Relaxed structures from a DFT study of SiH2(NEt2)2 adsorbed on hydroxylated α-Al2O3(0001), with 15.3 bridging OH per nm²

They can include metastable forms and reference structures, such as a clean host or a free molecule. Learned potentials proposed many of the starting structures, and made any amorphous part.

A slab (Al49C8H43N2O84Si), relaxed in r2SCAN+rVV10 with the first 35 atoms held:
187
Lattice="12.5758 0 0 -6.2879 10.891 0 0 0 31" pbc="T T F"
Al 0.001 0 5
Al 8.085 1.556 5
Al 3.594 3.112 5
Al -0.897 4.668 5
Al 7.187 6.224 5
Al 2.696 7.78 5
Al -1.796 9.335 5
O 11.002 0.59 5.137
O 1.299 1.069 5.137
O 3.871 1.453 5.137
O 6.511 2.146 5.137
O 9.383 2.625 5.137
O -0.621 3.009 5.137
O 2.019 3.702 5.137
O 4.892 4.181 5.137
O 7.464 4.565 5.137
O -2.472 5.258 5.137
O 0.401 5.737 5.137
O 2.972 6.121 5.137
O 5.612 6.814 5.137
O -4.091 7.293 5.137
O -1.519 7.677 5.137
O 1.121 8.369 5.137
O 3.994 8.848 5.137
O 6.565 9.233 5.137
O -3.37 9.925 5.137
O -0.498 10.404 5.137
O 2.074 10.789 5.137
Al 5.391 1.038 6.002
Al 0.899 2.594 6.002
Al 8.984 4.149 6.002
Al 4.492 5.705 6.002
Al 0.001 7.261 6.002
Al -4.49 8.817 6.002
Al 3.594 10.373 6.002
Al 2.696 0.519 6.281
Al 10.78 2.075 6.281
Al 6.289 3.631 6.281
Al 1.797 5.187 6.28
Al -2.694 6.743 6.281
Al 5.39 8.299 6.281
Al 0.899 9.854 6.28
O 4.275 0.065 7.281
O 6.789 0.559 7.278
O 9.598 0.933 7.28
O -0.216 1.621 7.281
O 2.297 2.115 7.277
O 5.106 2.488 7.278
O 7.868 3.177 7.281
O 10.382 3.67 7.278
O 0.614 4.045 7.278
O 3.377 4.733 7.28
O 5.891 5.227 7.278
O 8.699 5.601 7.279
O -1.115 6.289 7.28
O 1.399 6.783 7.278
O 4.208 7.156 7.279
O 6.97 7.845 7.281
O -3.093 8.338 7.278
O -0.284 8.712 7.279
O 2.479 9.401 7.28
O 4.992 9.895 7.279
O -4.775 10.268 7.279
Al 3.594 3.11 8.149
Al -0.897 4.666 8.15
Al 2.697 7.779 8.15
Al 0.002 -0.001 8.153
Al 8.086 1.554 8.152
Al 7.187 6.222 8.151
Al -1.796 9.334 8.151
Al 5.387 1.038 8.612
Al 0.896 2.593 8.612
Al 8.98 4.149 8.612
Al 4.489 5.705 8.611
Al -0.003 7.262 8.61
Al -4.494 8.818 8.612
Al 3.591 10.374 8.612
O 8.361 0.121 9.465
O 11.186 0.479 9.47
O 1.112 0.964 9.467
O 3.868 1.675 9.463
O 6.695 2.033 9.468
O 9.197 2.52 9.468
O -0.622 3.233 9.464
O 2.202 3.589 9.465
O 4.707 4.074 9.463
O 7.462 4.788 9.465
O -2.29 5.145 9.467
O 0.214 5.632 9.465
O 2.97 6.345 9.462
O 5.795 6.702 9.469
O 8.296 7.188 9.467
O -1.522 7.9 9.463
O 1.305 8.258 9.466
O 3.807 8.745 9.465
O 6.563 9.456 9.466
O -3.187 9.813 9.469
O -0.685 10.3 9.467
Al 2.695 0.516 10.391
Al 10.781 2.074 10.391
Al 6.29 3.628 10.387
Al 1.798 5.185 10.385
Al -2.697 6.741 10.385
Al 5.391 8.298 10.388
Al 0.9 9.853 10.385
Al 12.554 0.022 10.725
Al 8.063 1.576 10.725
Al 3.572 3.127 10.717
Al -0.918 4.685 10.719
Al 7.162 6.242 10.722
Al 2.673 7.801 10.719
Al -1.819 9.355 10.723
O 6.937 0.442 11.611
O 9.604 1.1 11.571
O -0.423 1.543 11.631
O 2.444 2.002 11.606
O 5.114 2.652 11.564
O 7.659 3.097 11.631
O -2.045 3.558 11.607
O 0.624 4.218 11.572
O 3.18 4.657 11.61
O 6.034 5.111 11.606
H 3.937 5.269 11.613
O 8.703 5.769 11.574
O -1.319 6.214 11.616
O 1.548 6.668 11.606
H -0.571 6.836 11.613
O 4.214 7.327 11.565
O 6.763 7.763 11.632
O -2.946 8.223 11.608
O -0.274 8.875 11.561
O 2.271 9.319 11.631
O 5.141 9.779 11.612
O -4.769 10.435 11.571
O -2.22 10.874 11.632
H 4.82 0.6 11.653
H 0.329 2.159 11.655
H 8.411 3.713 11.657
H 7.516 8.378 11.654
H 3.023 9.935 11.655
H 7.329 0.158 12.44
H 2.816 1.733 12.449
H -1.663 3.284 12.444
H 6.411 4.833 12.444
H 1.927 6.4 12.447
H -2.563 7.952 12.446
H 5.535 9.498 12.441
H 9.775 1.356 12.477
H 5.299 2.874 12.475
H 0.778 4.485 12.478
H 8.853 6.047 12.477
H 4.359 7.601 12.47
H -0.09 9.112 12.469
H -4.6 10.692 12.477
H 3.525 5.705 13.73
H -0.147 6.956 13.723
H 3.419 3.552 13.881
H -1.487 5.168 13.884
H 5.774 6.685 14.062
H -1.526 9 14.213
H -0.31 3.976 14.451
H 1.844 3.262 14.597
H 3.431 7.213 14.634
C -1.188 4.561 14.742
C 3.767 6.17 14.693
C -0.127 7.417 14.717
H 0.71 8.125 14.709
C 2.919 3.229 14.796
H -2.302 7.536 14.815
H 5.668 5.125 14.872
C 5.281 6.148 14.878
C -1.428 8.183 14.934
H 3.195 2.19 14.999
H -2 3.863 14.963
N 3.024 5.536 15.778
N 0.148 6.428 15.756
H 5.564 6.608 15.827
H -1.466 8.613 15.937
C 3.286 4.118 15.982
C -0.882 5.42 15.966
H 4.346 3.969 16.226
H -1.81 5.899 16.302
Si 1.693 6.346 16.508
H 2.131 7.761 16.615
H -0.559 4.78 16.792
H 2.728 3.8 16.866
H 1.47 5.638 17.793

A slab (Al49C8H43N2O84Si), relaxed in r2SCAN+rVV10 with the first 35 atoms held:
187
Lattice="12.5758 0 0 -6.2879 10.891 0 0 0 31" pbc="T T F"
Al 0.001 0 5
Al 8.085 1.556 5
Al 3.594 3.112 5
Al -0.897 4.668 5
Al 7.187 6.224 5
Al 2.696 7.78 5
Al -1.796 9.335 5
O 11.002 0.59 5.137
O 1.299 1.069 5.137
O 3.871 1.453 5.137
O 6.511 2.146 5.137
O 9.383 2.625 5.137
O -0.621 3.009 5.137
O 2.019 3.702 5.137
O 4.892 4.181 5.137
O 7.464 4.565 5.137
O -2.472 5.258 5.137
O 0.401 5.737 5.137
O 2.972 6.121 5.137
O 5.612 6.814 5.137
O -4.091 7.293 5.137
O -1.519 7.677 5.137
O 1.121 8.369 5.137
O 3.994 8.848 5.137
O 6.565 9.233 5.137
O -3.37 9.925 5.137
O -0.498 10.404 5.137
O 2.074 10.789 5.137
Al 5.391 1.038 6.002
Al 0.899 2.594 6.002
Al 8.984 4.149 6.002
Al 4.492 5.705 6.002
Al 0.001 7.261 6.002
Al -4.49 8.817 6.002
Al 3.594 10.373 6.002
Al 2.696 0.519 6.28
Al 10.78 2.075 6.281
Al 6.289 3.631 6.28
Al 1.797 5.187 6.281
Al -2.694 6.742 6.281
Al 5.39 8.298 6.281
Al 0.899 9.854 6.281
O 4.276 0.065 7.28
O 6.789 0.559 7.278
O 9.598 0.933 7.28
O -0.216 1.621 7.281
O 2.297 2.115 7.277
O 5.107 2.489 7.278
O 7.869 3.177 7.281
O 10.383 3.67 7.279
O 0.614 4.044 7.279
O 3.376 4.733 7.279
O 5.891 5.227 7.277
O 8.7 5.601 7.279
O -1.115 6.289 7.28
O 1.399 6.783 7.278
O 4.208 7.157 7.28
O 6.97 7.845 7.281
O -3.092 8.339 7.278
O -0.283 8.713 7.279
O 2.479 9.4 7.281
O 4.992 9.894 7.279
O -4.775 10.268 7.28
Al 3.594 3.111 8.148
Al -1.795 9.334 8.15
Al 0.001 -0.001 8.152
Al 8.086 1.554 8.151
Al -0.897 4.668 8.153
Al 7.187 6.222 8.15
Al 2.696 7.777 8.153
Al 5.388 1.039 8.61
Al 0.896 2.595 8.611
Al 8.982 4.149 8.611
Al 4.487 5.707 8.611
Al -0.001 7.262 8.611
Al -4.495 8.818 8.611
Al 3.591 10.372 8.613
O 8.361 0.121 9.465
O 11.186 0.478 9.47
O 1.111 0.965 9.466
O 3.866 1.676 9.457
O 6.698 2.033 9.466
O 9.197 2.521 9.468
O -0.62 3.232 9.467
O 2.202 3.59 9.468
O 4.706 4.077 9.461
O 7.463 4.788 9.463
O -2.289 5.142 9.469
O 0.212 5.632 9.463
O 2.969 6.343 9.463
O 5.796 6.701 9.469
O 8.299 7.188 9.466
O -1.52 7.902 9.463
O 1.303 8.258 9.469
O 3.807 8.743 9.469
O 6.564 9.456 9.466
O -3.187 9.813 9.468
O -0.684 10.302 9.467
Al 2.696 0.519 10.382
Al 10.781 2.075 10.386
Al 6.289 3.629 10.381
Al 1.793 5.185 10.393
Al -2.694 6.739 10.381
Al 5.391 8.296 10.391
Al 0.9 9.852 10.387
Al 12.554 0.02 10.724
Al 8.064 1.576 10.722
Al 3.571 3.134 10.716
Al -0.911 4.686 10.727
Al 7.165 6.244 10.721
Al 2.672 7.797 10.727
Al -1.82 9.356 10.721
O 5.115 2.647 11.543
O 6.943 0.444 11.617
H 4.822 0.604 11.641
O 9.606 1.102 11.57
O -0.417 1.545 11.63
O 2.449 2.001 11.608
H 0.338 2.16 11.639
O 7.662 3.096 11.633
O -2.038 3.554 11.618
O 0.626 4.231 11.584
O 3.179 4.656 11.626
O 6.044 5.107 11.61
H 3.922 5.285 11.623
O 8.705 5.766 11.571
O -1.324 6.213 11.615
O 1.546 6.668 11.603
H -0.57 6.827 11.62
O 4.217 7.32 11.566
O 6.766 7.764 11.63
O -2.941 8.222 11.614
O -0.28 8.884 11.574
O 2.272 9.32 11.63
O 5.142 9.779 11.612
O -4.766 10.435 11.568
O -2.219 10.879 11.628
H 8.414 3.712 11.654
H 7.518 8.379 11.651
H 3.028 9.932 11.651
H 7.356 0.149 12.433
H 2.852 1.703 12.427
H -1.622 3.251 12.429
H 6.454 4.814 12.427
H -2.523 7.929 12.428
H 5.528 9.488 12.441
H 9.771 1.366 12.475
H 5.288 2.86 12.458
H 0.821 4.52 12.485
H 8.864 6.05 12.47
H 1.901 6.385 12.451
H 4.368 7.547 12.483
H -0.128 9.177 12.472
H -4.596 10.693 12.473
H 0.052 7.09 13.649
H 4.537 4.734 13.763
H 0.423 2.913 13.864
H 6.28 2.966 14.095
H -0.955 4.825 14.076
H 2.109 2.993 14.324
H 2.846 6.658 14.269
H 4.665 2.335 14.499
C 1.105 3.288 14.637
N 1.056 4.754 14.63
C -0.359 6.806 14.618
H -1.401 7.132 14.653
C 5.432 3.061 14.781
C 4.884 4.484 14.77
C -0.295 5.299 14.814
H 5.707 5.18 14.997
Si 2.412 5.645 15.273
H 0.176 7.343 15.404
N 3.766 4.686 15.687
H 5.804 2.779 15.768
H -0.692 5.049 15.81
H 0.846 1.544 15.883
C 0.77 2.63 15.971
H -0.247 2.861 16.294
H 1.995 6.355 16.517
H 1.458 2.955 16.754
H 4.121 3.203 17.144
C 3.984 4.29 17.074
H 6.105 4.758 17.253
H 3.072 4.514 17.632
C 5.158 4.997 17.741
H 5.023 6.08 17.704
H 5.239 4.693 18.786

The free adsorbate (C8H22N2Si), relaxed in r2SCAN+rVV10:
33
C8H22N2Si
Si 0.701 0.057 1.159
H 0.12 -0.11 2.521
H 2.154 0.38 1.245
C -1.079 -1.76 -1.509
C -0.605 -2.009 -0.082
N 0.672 -1.374 0.222
C 1.858 -2.09 -0.22
C 2.25 -3.253 0.685
H -1.238 -0.693 -1.672
H -0.344 -2.108 -2.237
H -2.017 -2.284 -1.705
H -1.359 -1.629 0.615
H -0.537 -3.087 0.106
H 1.702 -2.456 -1.243
H 2.689 -1.381 -0.273
H 1.44 -3.978 0.777
H 2.492 -2.89 1.686
H 3.122 -3.778 0.289
C -2.651 1.968 0.497
C -1.291 2.031 1.184
N -0.247 1.31 0.472
C 0.107 1.812 -0.85
C 0.73 3.203 -0.84
H -2.956 0.931 0.345
H -2.639 2.464 -0.475
H -3.407 2.465 1.108
H -1.01 3.082 1.334
H -1.371 1.593 2.181
H 0.81 1.1 -1.295
H -0.771 1.809 -1.508
H 0.03 3.955 -0.473
H 1.614 3.223 -0.199
H 1.028 3.495 -1.849
